Relaxed structures from a DFT study of the etch step (*NH)2(*O)SiF + HF(g) + H2O(g) → (*NH)(*O)SiF2···*NH2 + H2O(g) (HF adding across the Si-N back bond, with H2O as the proton's relay; NH in place of two of the site's O neighbours) on α-cristobalite SiO2(101) with 4.9 single silanols per nm²

They can include metastable forms and reference structures, such as a clean host or a free molecule. Learned potentials proposed many of the starting structures, and made any amorphous part.

A slab (F2H20N2O62Si32), relaxed in r2SCAN+rVV10 with the first 40 atoms held:
118
Lattice="12.8567 0 0 -2.0524 12.6918 0 0 0 25" pbc="T T F"
H 7.08 2.814 6
H 3.353 5.987 6
H -0.375 9.16 6
H 8.755 12.333 6
H 1.73 0.184 6.474
H 10.859 3.357 6.474
H 7.132 6.53 6.474
H 3.405 9.703 6.474
O 5.86 1.102 7.332
O 2.133 4.275 7.332
O 11.262 7.448 7.332
O 7.535 10.621 7.332
Si 6.589 2.542 7.355
Si 2.862 5.715 7.355
Si -0.866 8.888 7.355
Si 8.264 12.061 7.355
Si 2.254 0.295 7.843
O 9.267 0.518 7.774
Si 11.383 3.467 7.843
O 5.539 3.691 7.774
Si 7.656 6.64 7.843
O 1.812 6.864 7.774
Si 3.929 9.813 7.843
O 10.941 10.037 7.774
O 0 2.816 7.898
O 9.129 5.989 7.898
O 5.402 9.162 7.898
O 1.675 12.335 7.898
Si 5.232 0.017 8.345
O 2.383 1.84 8.29
Si 1.505 3.19 8.345
O 11.512 5.013 8.29
Si 10.634 6.363 8.345
O 7.785 8.186 8.29
Si 6.907 9.536 8.345
O 4.058 11.358 8.29
O 7.806 2.577 8.414
O 4.078 5.75 8.414
O 0.351 8.923 8.414
O 9.481 12.096 8.414
Si 5.373 4.894 8.846
Si 10.777 11.239 8.85
Si 9.102 1.716 8.856
O 10.406 2.672 8.868
O 6.683 5.842 8.866
Si 1.651 8.066 8.851
O 2.955 9.02 8.863
O -0.774 12.19 8.864
O 5.268 0.617 9.844
O 1.555 3.872 9.805
O 10.681 6.983 9.833
O 6.94 10.171 9.824
O 5.144 4.324 10.338
O 1.461 7.498 10.349
O 10.544 10.678 10.345
O 8.907 1.143 10.364
O 0.256 2.117 11.2
Si 4.631 0.389 11.313
Si 0.937 3.585 11.26
O 9.234 5.376 11.323
Si 10.067 6.769 11.303
O 5.559 8.455 11.258
Si 6.302 9.891 11.272
O 1.777 11.667 11.284
O 3.59 1.596 11.631
O -0.137 4.727 11.639
O 9.068 7.992 11.626
O 5.238 11.06 11.617
Si 5.704 4.48 11.844
Si -1.738 10.83 11.85
Si 9.509 1.33 11.856
O 7.175 3.822 11.942
Si 1.98 7.674 11.872
O -0.287 10.142 11.945
O 11.014 0.762 11.981
O 3.46 7.044 12.038
Si 12.552 1.09 12.317
O 9.563 2.902 12.251
Si 8.681 4.251 12.331
O 5.846 6.031 12.282
O 2.103 9.229 12.303
O -1.545 12.387 12.264
O 2.103 3.623 12.376
O 11.23 6.734 12.417
Si 4.998 7.402 12.361
O 7.478 9.948 12.384
Si 1.22 10.583 12.358
N 5.835 0.434 12.519
Si 3.398 2.743 12.763
O 4.711 3.687 12.84
Si -0.304 5.867 12.791
O 0.96 6.872 12.826
Si 8.809 9.105 12.775
Si 5.136 12.164 12.798
O 10.078 10.104 12.857
N 8.61 0.416 13.008
H 5.64 1.038 13.317
H 7.215 12.616 13.61
O -0.189 1.78 13.79
O 8.739 4.748 13.886
O 5.261 7.997 13.855
O 1.316 11.151 13.87
H 1.095 12.069 14.049
H 8.879 5.673 14.112
H 4.791 8.792 14.125
H 0.678 1.778 14.214
O 3.093 2.047 14.199
O -0.479 5.187 14.244
O 8.566 8.372 14.203
F 5.026 11.346 14.164
H -0.601 4.233 14.281
H 8.21 1.794 14.409
H 7.641 8.303 14.468
H 3.854 1.992 14.801
H 8.115 3.275 14.904
O 7.858 2.362 15.123
F 5.552 1.699 15.189
H 6.495 2.063 15.208

A slab (F2H20N2O62Si32), relaxed in r2SCAN+rVV10 with the first 40 atoms held:
118
Lattice="12.8567 0 0 -2.0524 12.6918 0 0 0 25" pbc="T T F"
H 7.08 2.814 6
H 3.353 5.987 6
H -0.375 9.16 6
H 8.755 12.333 6
H 1.73 0.184 6.474
H 10.859 3.357 6.474
H 7.132 6.53 6.474
H 3.405 9.703 6.474
O 5.86 1.102 7.332
O 2.133 4.275 7.332
O 11.262 7.448 7.332
O 7.535 10.621 7.332
Si 6.589 2.542 7.355
Si 2.862 5.715 7.355
Si -0.866 8.888 7.355
Si 8.264 12.061 7.355
Si 2.254 0.295 7.843
O 9.267 0.518 7.774
Si 11.383 3.467 7.843
O 5.539 3.691 7.774
Si 7.656 6.64 7.843
O 1.812 6.864 7.774
Si 3.929 9.813 7.843
O 10.941 10.037 7.774
O 0 2.816 7.898
O 9.129 5.989 7.898
O 5.402 9.162 7.898
O 1.675 12.335 7.898
Si 5.232 0.017 8.345
O 2.383 1.84 8.29
Si 1.505 3.19 8.345
O 11.512 5.013 8.29
Si 10.634 6.363 8.345
O 7.785 8.186 8.29
Si 6.907 9.536 8.345
O 4.058 11.358 8.29
O 7.806 2.577 8.414
O 4.078 5.75 8.414
O 0.351 8.923 8.414
O 9.481 12.096 8.414
Si 5.376 4.892 8.845
Si 10.779 11.239 8.85
Si 9.101 1.715 8.855
O 10.407 2.671 8.865
O 6.681 5.845 8.865
Si 1.651 8.063 8.854
O 2.952 9.021 8.865
O -0.774 12.193 8.866
O 5.212 0.647 9.825
O 1.586 3.883 9.798
O 10.685 7 9.825
O 6.903 10.177 9.83
O 5.182 4.298 10.335
O 10.576 10.674 10.349
O 8.904 1.137 10.357
O 1.469 7.479 10.352
O 0.328 2.141 11.236
Si 4.653 0.423 11.324
Si 0.995 3.61 11.263
O 9.297 5.343 11.302
Si 10.074 6.757 11.291
O 5.609 8.443 11.299
Si 6.314 9.898 11.306
O 1.888 11.662 11.387
O -0.093 4.743 11.628
O 9.061 7.957 11.643
O 3.574 1.596 11.652
O 5.239 11.037 11.722
Si 9.566 1.326 11.826
Si 5.779 4.464 11.829
O 11.074 0.749 11.865
O 7.247 3.799 11.941
Si 2.02 7.63 11.869
Si -1.704 10.833 11.853
O 3.498 7.002 12.016
O -0.239 10.164 11.958
O 9.682 2.903 12.205
O 5.896 6.012 12.249
Si 12.583 1.085 12.303
Si 8.761 4.223 12.335
O 2.123 9.181 12.306
O -1.518 12.384 12.278
N 5.929 0.568 12.436
O 2.173 3.689 12.372
O 11.258 6.766 12.394
Si 5.028 7.375 12.375
O 7.526 9.964 12.377
Si 1.275 10.553 12.388
H 6.12 1.521 12.731
Si 3.444 2.772 12.759
O 4.803 3.64 12.829
Si -0.296 5.879 12.769
O 1.009 6.825 12.847
Si 8.833 9.1 12.768
O 10.124 10.075 12.849
Si 5.18 12.244 12.803
N 8.658 0.447 12.957
O -0.094 1.68 13.811
O 8.888 4.874 13.826
H 9.107 0.364 13.861
O 5.102 7.97 13.877
O 1.362 11.195 13.879
H -0.343 2.596 13.981
O -0.554 5.141 14.198
H 5.969 8.184 14.239
O 8.492 8.412 14.203
O 3.267 2.164 14.264
F 4.945 11.601 14.25
H 8.835 7.528 14.361
H 2.434 1.716 14.451
H 8.427 4.341 14.496
H 11.382 5.137 14.483
H 1.355 10.592 14.624
F 7.519 2.826 14.979
H 4.779 1.632 15.147
H 5.799 0.472 15.221
H 6.738 2.265 15.22
O 5.632 1.367 15.544

A slab (F2H20N2O62Si32), relaxed in r2SCAN+rVV10 with the first 40 atoms held:
118
Lattice="12.8567 0 0 -2.0524 12.6918 0 0 0 25" pbc="T T F"
H 7.08 2.814 6
H 3.353 5.987 6
H -0.375 9.16 6
H 8.755 12.333 6
H 1.73 0.184 6.474
H 10.859 3.357 6.474
H 7.132 6.53 6.474
H 3.405 9.703 6.474
O 5.86 1.102 7.332
O 2.133 4.275 7.332
O 11.262 7.448 7.332
O 7.535 10.621 7.332
Si 6.589 2.542 7.355
Si 2.862 5.715 7.355
Si -0.866 8.888 7.355
Si 8.264 12.061 7.355
Si 2.254 0.295 7.843
O 9.267 0.518 7.774
Si 11.383 3.467 7.843
O 5.539 3.691 7.774
Si 7.656 6.64 7.843
O 1.812 6.864 7.774
Si 3.929 9.813 7.843
O 10.941 10.037 7.774
O 0 2.816 7.898
O 9.129 5.989 7.898
O 5.402 9.162 7.898
O 1.675 12.335 7.898
Si 5.232 0.017 8.345
O 2.383 1.84 8.29
Si 1.505 3.19 8.345
O 11.512 5.013 8.29
Si 10.634 6.363 8.345
O 7.785 8.186 8.29
Si 6.907 9.536 8.345
O 4.058 11.358 8.29
O 7.806 2.577 8.414
O 4.078 5.75 8.414
O 0.351 8.923 8.414
O 9.481 12.096 8.414
Si 5.377 4.893 8.848
Si 10.779 11.238 8.847
Si 9.103 1.715 8.854
O 10.405 2.673 8.867
O 6.682 5.846 8.865
Si 1.65 8.065 8.851
O 2.954 9.018 8.864
O -0.775 12.193 8.863
O 5.242 0.632 9.843
O 1.553 3.886 9.796
O 10.643 7.008 9.824
O 6.941 10.175 9.823
O 5.19 4.312 10.344
O 1.453 7.484 10.345
O 10.572 10.652 10.334
O 8.919 1.12 10.356
O 0.218 2.173 11.205
Si 0.922 3.627 11.25
Si 4.608 0.411 11.316
O 9.239 5.404 11.338
Si 10.03 6.818 11.3
O 5.531 8.492 11.268
Si 6.297 9.916 11.271
O 1.789 11.671 11.293
O -0.137 4.789 11.609
O 9.026 8.03 11.647
O 5.239 11.1 11.597
O 3.578 1.618 11.667
Si 9.532 1.337 11.841
Si -1.724 10.852 11.84
Si 5.721 4.5 11.86
Si 1.983 7.67 11.864
O 11.026 0.758 12.008
O 7.192 3.855 12.043
O 3.458 7.033 12.032
O -0.283 10.148 11.998
O 9.607 2.921 12.164
O -1.513 12.418 12.179
Si 12.571 1.104 12.312
Si 8.722 4.258 12.345
O 5.851 6.057 12.261
O 2.12 9.231 12.26
O 2.093 3.679 12.359
O 11.226 6.826 12.382
Si 4.991 7.417 12.359
O 7.458 9.983 12.392
Si 1.23 10.584 12.363
N 5.82 0.448 12.52
Si 3.375 2.792 12.775
O 4.707 3.713 12.84
Si -0.341 5.926 12.752
O 0.963 6.879 12.838
Si 8.805 9.162 12.795
O 10.067 10.168 12.843
Si 5.14 12.199 12.778
N 8.604 0.459 13.005
H 5.667 1.116 13.273
H 7.198 12.67 13.628
O -0.111 1.744 13.797
O 8.807 4.743 13.905
O 5.246 7.987 13.861
O 1.244 11.18 13.868
H 4.862 8.831 14.116
F 5.007 11.372 14.144
H 0.762 1.659 14.205
O 3.024 2.188 14.235
H 9.669 5.037 14.231
O -0.721 5.226 14.17
H 2.026 11.636 14.188
O 8.632 8.52 14.266
H 8.135 1.805 14.389
H -0.283 4.399 14.395
H 7.771 8.144 14.473
H 3.782 1.993 14.808
H 8.017 3.284 14.868
O 7.769 2.371 15.098
F 5.486 1.621 15.2
H 6.412 2.023 15.21

A slab (F2H18N2O61Si32), relaxed in r2SCAN+rVV10 with the first 40 atoms held:
115
Lattice="12.8567 0 0 -2.0524 12.6918 0 0 0 25" pbc="T T F"
H 7.08 2.814 6
H 3.353 5.987 6
H -0.375 9.16 6
H 8.755 12.333 6
H 1.73 0.184 6.474
H 10.859 3.357 6.474
H 7.132 6.53 6.474
H 3.405 9.703 6.474
O 5.86 1.102 7.332
O 2.133 4.275 7.332
O 11.262 7.448 7.332
O 7.535 10.621 7.332
Si 6.589 2.542 7.355
Si 2.862 5.715 7.355
Si -0.866 8.888 7.355
Si 8.264 12.061 7.355
Si 2.254 0.295 7.843
O 9.267 0.518 7.774
Si 11.383 3.467 7.843
O 5.539 3.691 7.774
Si 7.656 6.64 7.843
O 1.812 6.864 7.774
Si 3.929 9.813 7.843
O 10.941 10.037 7.774
O 0 2.816 7.898
O 9.129 5.989 7.898
O 5.402 9.162 7.898
O 1.675 12.335 7.898
Si 5.232 0.017 8.345
O 2.383 1.84 8.29
Si 1.505 3.19 8.345
O 11.512 5.013 8.29
Si 10.634 6.363 8.345
O 7.785 8.186 8.29
Si 6.907 9.536 8.345
O 4.058 11.358 8.29
O 7.806 2.577 8.414
O 4.078 5.75 8.414
O 0.351 8.923 8.414
O 9.481 12.096 8.414
Si 9.103 1.719 8.841
Si 10.776 11.238 8.846
O 10.408 2.671 8.869
Si 5.377 4.894 8.854
O 6.682 5.845 8.864
Si 1.644 8.062 8.85
O 2.952 9.014 8.866
O -0.773 12.188 8.865
O 5.273 0.625 9.843
O 1.572 3.88 9.798
O 10.673 7.002 9.824
O 6.953 10.146 9.842
O 8.905 1.136 10.345
O 1.401 7.465 10.328
O 10.527 10.677 10.337
O 5.198 4.333 10.362
O 0.289 2.086 11.153
Si 0.947 3.561 11.24
O 9.227 5.352 11.246
Si 4.676 0.386 11.332
Si 10.052 6.747 11.285
Si 6.406 9.906 11.341
O 5.583 8.508 11.352
O 1.944 11.613 11.362
O 3.588 1.572 11.584
O -0.169 4.659 11.614
O 9.06 7.949 11.673
Si 9.55 1.386 11.795
Si 1.953 7.591 11.842
O -0.227 10.191 11.827
Si -1.696 10.828 11.817
O 5.511 11.17 11.761
O 11.023 0.758 11.932
Si 5.698 4.502 11.894
O 3.454 7.002 11.905
O 7.177 3.857 12.085
O 9.599 2.942 12.188
O -1.54 12.381 12.245
Si 12.568 1.079 12.281
O 5.806 6.048 12.34
O 2.039 9.122 12.324
O 2.111 3.629 12.359
Si 8.713 4.291 12.351
O 11.236 6.711 12.381
Si 4.943 7.42 12.375
O 7.603 9.921 12.429
Si 1.257 10.534 12.364
N 5.869 0.532 12.56
H 6.261 1.467 12.594
Si 3.381 2.7 12.729
O 4.698 3.64 12.837
Si -0.338 5.803 12.755
O 0.982 6.731 12.812
Si 8.92 9.074 12.832
O 10.2 10.057 12.856
N 8.615 0.543 13.038
Si 4.876 11.96 13.034
F 3.734 10.806 13.376
H 7.204 12.559 13.454
O -0.166 1.79 13.744
H 8.426 1.189 13.804
O 8.846 4.87 13.855
O 5.016 7.993 13.891
O 1.112 11.151 13.866
H 4.583 8.84 14.049
H 0.714 1.745 14.145
O 2.981 1.994 14.144
O -0.696 5.105 14.178
H 9.726 5.095 14.181
H 3.346 1.119 14.307
H -0.405 4.195 14.301
O 8.801 8.446 14.313
H 1.929 11.084 14.37
H 8.024 7.92 14.521
F 5.409 11.823 14.557

A slab (F2H18N2O61Si32), relaxed in r2SCAN+rVV10 with the first 40 atoms held:
115
Lattice="12.8567 0 0 -2.0524 12.6918 0 0 0 25" pbc="T T F"
H 7.08 2.814 6
H 3.353 5.987 6
H -0.375 9.16 6
H 8.755 12.333 6
H 1.73 0.184 6.474
H 10.859 3.357 6.474
H 7.132 6.53 6.474
H 3.405 9.703 6.474
O 5.86 1.102 7.332
O 2.133 4.275 7.332
O 11.262 7.448 7.332
O 7.535 10.621 7.332
Si 6.589 2.542 7.355
Si 2.862 5.715 7.355
Si -0.866 8.888 7.355
Si 8.264 12.061 7.355
Si 2.254 0.295 7.843
O 9.267 0.518 7.774
Si 11.383 3.467 7.843
O 5.539 3.691 7.774
Si 7.656 6.64 7.843
O 1.812 6.864 7.774
Si 3.929 9.813 7.843
O 10.941 10.037 7.774
O 0 2.816 7.898
O 9.129 5.989 7.898
O 5.402 9.162 7.898
O 1.675 12.335 7.898
Si 5.232 0.017 8.345
O 2.383 1.84 8.29
Si 1.505 3.19 8.345
O 11.512 5.013 8.29
Si 10.634 6.363 8.345
O 7.785 8.186 8.29
Si 6.907 9.536 8.345
O 4.058 11.358 8.29
O 7.806 2.577 8.414
O 4.078 5.75 8.414
O 0.351 8.923 8.414
O 9.481 12.096 8.414
Si 10.782 11.239 8.849
Si 9.104 1.712 8.868
O 10.41 2.663 8.869
Si 5.377 4.893 8.854
O 6.682 5.845 8.864
Si 1.651 8.063 8.857
O 2.949 9.027 8.863
O -0.771 12.195 8.864
O 5.162 0.693 9.8
O 1.592 3.882 9.796
O 10.683 7.01 9.819
O 6.889 10.221 9.803
O 10.608 10.673 10.347
O 8.887 1.147 10.391
O 5.207 4.313 10.36
O 1.487 7.487 10.359
O 0.383 2.08 11.194
Si 4.795 0.402 11.335
H 6.987 1.004 11.257
Si 1.028 3.558 11.263
O 9.356 5.311 11.282
Si 10.113 6.741 11.302
O 5.668 8.448 11.273
Si 6.373 9.909 11.3
O 2.189 11.605 11.513
O -0.064 4.662 11.679
O 9.094 7.914 11.703
Si -1.621 10.831 11.833
O 5.28 11.008 11.78
O 11.085 0.746 11.877
Si 9.57 1.304 11.883
O 3.741 1.462 11.922
Si 5.798 4.489 11.862
Si 2.062 7.606 11.873
O -0.113 10.253 11.867
N 6.392 0.723 12.04
O 7.269 3.826 11.977
O 3.555 7.001 11.984
O 9.679 2.886 12.21
Si 12.602 1.072 12.29
O 2.242 3.62 12.329
O 5.913 6.027 12.306
O 2.18 9.145 12.347
O 7.654 9.973 12.276
O -1.487 12.381 12.276
Si 8.799 4.23 12.351
O 11.339 6.753 12.354
Si 5.076 7.41 12.368
Si 1.369 10.535 12.437
H 6.372 1.53 12.663
Si -0.256 5.842 12.778
O 1.069 6.767 12.836
Si 8.924 9.113 12.786
O 10.261 10.027 12.832
Si 3.488 2.761 12.866
O 4.839 3.646 12.868
N 8.727 0.416 13.08
Si 5.32 12.033 13.073
H 9.402 0.111 13.775
O -0.18 1.78 13.759
O 8.83 4.819 13.855
O 5.277 8.006 13.862
H 5.272 8.958 14.02
O 1.263 11.093 13.952
F 3.954 12.136 13.994
H 0.648 1.667 14.241
H 9.682 5.057 14.239
O -0.629 5.181 14.214
F 5.928 10.964 14.176
O 8.706 8.559 14.286
O 3.047 2.284 14.354
H -0.364 4.266 14.354
H 2.108 11.274 14.379
H 7.869 8.126 14.48
H 3.598 1.658 14.829

A slab (F2H18N2O61Si32), relaxed in r2SCAN+rVV10 with the first 40 atoms held:
115
Lattice="12.8567 0 0 -2.0524 12.6918 0 0 0 25" pbc="T T F"
H 7.08 2.814 6
H 3.353 5.987 6
H -0.375 9.16 6
H 8.755 12.333 6
H 1.73 0.184 6.474
H 10.859 3.357 6.474
H 7.132 6.53 6.474
H 3.405 9.703 6.474
O 5.86 1.102 7.332
O 2.133 4.275 7.332
O 11.262 7.448 7.332
O 7.535 10.621 7.332
Si 6.589 2.542 7.355
Si 2.862 5.715 7.355
Si -0.866 8.888 7.355
Si 8.264 12.061 7.355
Si 2.254 0.295 7.843
O 9.267 0.518 7.774
Si 11.383 3.467 7.843
O 5.539 3.691 7.774
Si 7.656 6.64 7.843
O 1.812 6.864 7.774
Si 3.929 9.813 7.843
O 10.941 10.037 7.774
O 0 2.816 7.898
O 9.129 5.989 7.898
O 5.402 9.162 7.898
O 1.675 12.335 7.898
Si 5.232 0.017 8.345
O 2.383 1.84 8.29
Si 1.505 3.19 8.345
O 11.512 5.013 8.29
Si 10.634 6.363 8.345
O 7.785 8.186 8.29
Si 6.907 9.536 8.345
O 4.058 11.358 8.29
O 7.806 2.577 8.414
O 4.078 5.75 8.414
O 0.351 8.923 8.414
O 9.481 12.096 8.414
Si 9.103 1.719 8.842
Si 1.644 8.062 8.849
Si 10.776 11.237 8.846
O 10.408 2.67 8.869
Si 5.377 4.895 8.854
O 6.682 5.846 8.864
O 2.952 9.014 8.866
O -0.774 12.188 8.865
O 5.268 0.623 9.844
O 1.57 3.879 9.799
O 10.675 7.005 9.822
O 6.952 10.148 9.841
O 8.906 1.133 10.345
O 1.402 7.46 10.325
O 10.527 10.673 10.335
O 5.202 4.333 10.362
O 0.288 2.087 11.158
Si 0.947 3.563 11.242
O 9.231 5.356 11.246
Si 4.674 0.39 11.335
Si 10.055 6.752 11.283
Si 6.407 9.91 11.341
O 5.579 8.515 11.351
O 1.938 11.62 11.374
O 3.59 1.58 11.588
O -0.168 4.662 11.617
O 9.062 7.952 11.67
Si 9.554 1.386 11.793
Si 1.958 7.588 11.838
O -0.225 10.182 11.822
Si -1.693 10.824 11.815
O 5.515 11.175 11.766
O 11.025 0.753 11.93
Si 5.705 4.507 11.891
O 3.458 6.996 11.901
O 7.183 3.86 12.084
O 9.607 2.943 12.178
O -1.533 12.378 12.237
Si 12.571 1.074 12.28
Si 8.721 4.291 12.348
O 5.816 6.055 12.334
O 2.048 9.122 12.311
O 2.111 3.633 12.361
O 11.24 6.718 12.378
Si 4.946 7.421 12.372
O 7.603 9.92 12.43
Si 1.256 10.528 12.366
N 5.869 0.538 12.562
H 6.268 1.47 12.584
Si 3.386 2.711 12.731
O 4.703 3.651 12.835
Si -0.337 5.81 12.754
O 0.987 6.734 12.811
Si 8.922 9.075 12.832
O 10.201 10.059 12.856
N 8.617 0.554 13.041
Si 4.875 11.965 13.036
F 3.734 10.81 13.377
H 7.205 12.575 13.466
O -0.165 1.776 13.747
H 8.422 1.206 13.799
O 8.857 4.866 13.854
O 5.015 7.991 13.889
O 1.103 11.122 13.874
H 4.581 8.838 14.047
H 0.713 1.722 14.153
O 2.991 2.017 14.151
O -0.701 5.117 14.178
H 9.739 5.088 14.179
H -0.394 4.215 14.316
O 8.805 8.445 14.312
H 3.412 1.176 14.353
H 1.918 11.06 14.382
H 8.031 7.916 14.52
F 5.403 11.837 14.561

A slab (F2H18N2O61Si32), relaxed in r2SCAN+rVV10 with the first 40 atoms held:
115
Lattice="12.8567 0 0 -2.0524 12.6918 0 0 0 25" pbc="T T F"
H 7.08 2.814 6
H 3.353 5.987 6
H -0.375 9.16 6
H 8.755 12.333 6
H 1.73 0.184 6.474
H 10.859 3.357 6.474
H 7.132 6.53 6.474
H 3.405 9.703 6.474
O 5.86 1.102 7.332
O 2.133 4.275 7.332
O 11.262 7.448 7.332
O 7.535 10.621 7.332
Si 6.589 2.542 7.355
Si 2.862 5.715 7.355
Si -0.866 8.888 7.355
Si 8.264 12.061 7.355
Si 2.254 0.295 7.843
O 9.267 0.518 7.774
Si 11.383 3.467 7.843
O 5.539 3.691 7.774
Si 7.656 6.64 7.843
O 1.812 6.864 7.774
Si 3.929 9.813 7.843
O 10.941 10.037 7.774
O 0 2.816 7.898
O 9.129 5.989 7.898
O 5.402 9.162 7.898
O 1.675 12.335 7.898
Si 5.232 0.017 8.345
O 2.383 1.84 8.29
Si 1.505 3.19 8.345
O 11.512 5.013 8.29
Si 10.634 6.363 8.345
O 7.785 8.186 8.29
Si 6.907 9.536 8.345
O 4.058 11.358 8.29
O 7.806 2.577 8.414
O 4.078 5.75 8.414
O 0.351 8.923 8.414
O 9.481 12.096 8.414
Si 10.782 11.239 8.848
Si 9.104 1.712 8.868
O 10.41 2.663 8.869
Si 5.377 4.893 8.854
O 6.682 5.845 8.864
Si 1.651 8.063 8.857
O 2.949 9.027 8.863
O -0.771 12.195 8.864
O 5.16 0.693 9.8
O 1.592 3.88 9.797
O 10.683 7.011 9.818
O 6.89 10.222 9.803
O 10.609 10.671 10.346
O 8.887 1.145 10.39
O 5.21 4.313 10.36
O 1.488 7.485 10.358
O 0.381 2.08 11.197
Si 4.795 0.403 11.336
H 6.989 1.001 11.255
Si 1.028 3.557 11.265
O 9.36 5.31 11.282
Si 10.115 6.74 11.303
O 5.669 8.448 11.271
Si 6.373 9.909 11.299
O 2.189 11.606 11.514
O -0.061 4.662 11.681
O 9.094 7.911 11.705
Si -1.619 10.828 11.831
O 5.28 11.007 11.78
O 11.086 0.74 11.874
Si 9.572 1.301 11.881
O 3.744 1.464 11.926
Si 5.802 4.491 11.862
Si 2.065 7.605 11.871
O -0.111 10.249 11.863
N 6.394 0.722 12.039
O 7.272 3.827 11.978
O 3.558 6.999 11.981
O 9.681 2.882 12.208
Si 12.602 1.068 12.289
O 2.243 3.617 12.331
O 5.917 6.028 12.305
O 2.184 9.144 12.343
O 7.655 9.973 12.275
O -1.484 12.378 12.273
Si 8.802 4.228 12.351
O 11.342 6.754 12.353
Si 5.078 7.41 12.366
Si 1.37 10.533 12.435
H 6.375 1.531 12.66
Si -0.254 5.844 12.779
O 1.073 6.768 12.836
Si 8.925 9.112 12.787
O 10.263 10.024 12.83
Si 3.492 2.764 12.869
O 4.843 3.649 12.869
N 8.729 0.414 13.079
Si 5.32 12.032 13.073
H 9.404 0.106 13.774
O -0.182 1.77 13.761
O 8.835 4.813 13.857
O 5.275 8.01 13.859
H 5.269 8.962 14.015
O 1.261 11.086 13.951
F 3.954 12.136 13.994
H 0.64 1.643 14.249
H 9.686 5.054 14.239
O -0.63 5.187 14.216
F 5.928 10.963 14.176
O 8.708 8.564 14.287
O 3.055 2.294 14.36
H -0.35 4.279 14.366
H 2.103 11.283 14.376
H 7.862 8.154 14.493
H 3.635 1.717 14.862

A slab (F2H18N2O61Si32), relaxed in r2SCAN+rVV10 with the first 40 atoms held:
115
Lattice="12.8567 0 0 -2.0524 12.6918 0 0 0 25" pbc="T T F"
H 7.08 2.814 6
H 3.353 5.987 6
H -0.375 9.16 6
H 8.755 12.333 6
H 1.73 0.184 6.474
H 10.859 3.357 6.474
H 7.132 6.53 6.474
H 3.405 9.703 6.474
O 5.86 1.102 7.332
O 2.133 4.275 7.332
O 11.262 7.448 7.332
O 7.535 10.621 7.332
Si 6.589 2.542 7.355
Si 2.862 5.715 7.355
Si -0.866 8.888 7.355
Si 8.264 12.061 7.355
Si 2.254 0.294 7.843
O 9.266 0.518 7.774
Si 11.383 3.467 7.843
O 5.539 3.691 7.774
Si 7.656 6.64 7.843
O 1.812 6.864 7.774
Si 3.929 9.813 7.843
O 10.942 10.037 7.774
O 0 2.816 7.898
O 9.129 5.989 7.898
O 5.402 9.162 7.898
O 1.675 12.335 7.898
Si 5.232 0.017 8.345
O 2.383 1.84 8.29
Si 1.505 3.19 8.345
O 11.512 5.013 8.29
Si 10.634 6.363 8.345
O 7.785 8.186 8.29
Si 6.907 9.536 8.345
O 4.058 11.358 8.29
O 7.806 2.577 8.414
O 4.078 5.75 8.414
O 0.351 8.923 8.414
O 9.48 12.096 8.414
Si 10.782 11.239 8.849
Si 9.103 1.712 8.868
O 10.41 2.662 8.87
Si 5.377 4.893 8.855
O 6.682 5.845 8.865
Si 1.651 8.064 8.858
O 2.949 9.027 8.863
O -0.771 12.195 8.865
O 5.169 0.696 9.798
O 1.59 3.878 9.8
O 10.682 7.012 9.818
O 6.889 10.22 9.804
O 10.609 10.673 10.347
O 8.88 1.145 10.388
O 5.208 4.314 10.36
O 1.489 7.491 10.361
O 0.382 2.084 11.209
Si 4.799 0.399 11.33
H 6.99 1.005 11.262
Si 1.032 3.559 11.272
O 9.36 5.308 11.28
Si 10.113 6.74 11.301
O 5.673 8.443 11.273
Si 6.374 9.906 11.3
O 2.192 11.602 11.501
O -0.055 4.666 11.692
O 9.091 7.91 11.703
Si -1.621 10.83 11.833
O 5.279 11.002 11.783
O 11.082 0.738 11.858
Si 9.569 1.299 11.877
O 3.741 1.457 11.913
Si 5.798 4.485 11.863
Si 2.064 7.611 11.875
O -0.112 10.256 11.869
N 6.393 0.72 12.042
O 7.272 3.827 11.977
O 3.556 7.005 11.987
O 9.68 2.88 12.206
Si 12.593 1.068 12.291
O 2.25 3.619 12.335
Si 8.802 4.226 12.349
O 5.91 6.022 12.311
O 7.655 9.972 12.277
O -1.49 12.379 12.279
O 11.34 6.758 12.35
Si 5.079 7.408 12.37
O 2.182 9.149 12.353
Si 1.372 10.54 12.433
H 6.369 1.526 12.667
Si -0.255 5.852 12.783
O 1.071 6.776 12.84
Si 8.925 9.109 12.786
O 10.263 10.022 12.831
Si 3.492 2.75 12.865
O 4.842 3.637 12.866
N 8.73 0.411 13.077
Si 5.322 12.029 13.074
H 9.408 0.102 13.769
O -0.214 1.761 13.767
O 8.841 4.816 13.854
O 5.283 8.007 13.863
O 1.272 11.112 13.945
H 5.282 8.96 14.02
F 3.955 12.13 13.994
H 9.697 5.041 14.234
O -0.643 5.209 14.223
F 5.931 10.963 14.178
H 0.596 1.626 14.271
O 3.064 2.249 14.35
O 8.709 8.556 14.286
H -0.323 4.321 14.409
H 2.12 11.257 14.378
H 7.875 8.118 14.48
H 3.545 1.517 14.744
